Relaxed surfaces of ZnS2Mg (P3m1)

Miller indices refer to the conventional cell with roughly a = 3.9 Å, c = 6.3 Å. A slab's termination, or an adsorbate's site, needn't be the most stable one. Unless it was free, the lattice is the bulk crystal's, which may come from another functional.

A (10-10) slab (5 Mg, 10 S and 5 Zn atoms), relaxed in r2SCAN with the first 8 atoms held:
20
Lattice="3.9105 0 0 0 6.3835 0 0 0 28.9952" pbc="T T F"
Mg 1.955 3.221 11.675
S 1.955 5.682 11.675
Zn 1.955 0.043 13.933
S 1.955 2.378 13.933
Mg 0 3.221 15.062
S 0 5.682 15.062
Zn 0 0.043 17.32
S 0 2.378 17.32
S 1.955 2.447 6.949
Zn 1.955 0.405 7.758
Mg 0 3.191 8.118
S 0 5.695 8.369
S 0 2.417 10.489
Zn 0 0.09 10.621
Mg 1.955 3.236 18.432
S 1.955 5.697 18.432
Zn 1.955 0.018 20.732
S 1.955 2.424 20.745
Mg 0 3.546 21.475
S 0 5.843 21.858

A (11-20) slab (7 Mg, 14 S and 7 Zn atoms), relaxed in r2SCAN:
28
Lattice="6.3835 0 0 0 6.7732 0 0 0 26.0514" pbc="T T F"
S 2.348 1.249 6.953
S 5.697 5.597 7.168
Mg 3.362 5.939 7.397
Zn 0.276 0.8 7.675
Mg 3.162 2.265 8.983
S 2.351 4.542 9.064
Zn 6.374 4.514 9.1
S 5.641 2.25 9.168
S 2.361 1.139 11.016
Zn 0.016 1.111 11.111
Mg 3.186 5.633 11.067
S 5.652 5.63 11.087
Mg 3.178 2.229 13.026
S 5.647 2.249 13.026
Zn 0.009 4.506 13.026
S 2.348 4.501 13.026
Zn 0.016 1.111 14.941
S 2.361 1.139 15.035
Mg 3.186 5.633 14.984
S 5.652 5.63 14.965
S 5.641 2.25 16.884
S 2.351 4.542 16.987
Zn 6.374 4.514 16.952
Mg 3.162 2.265 17.069
Zn 0.276 0.8 18.376
Mg 3.362 5.939 18.654
S 5.697 5.597 18.883
S 2.348 1.249 19.099
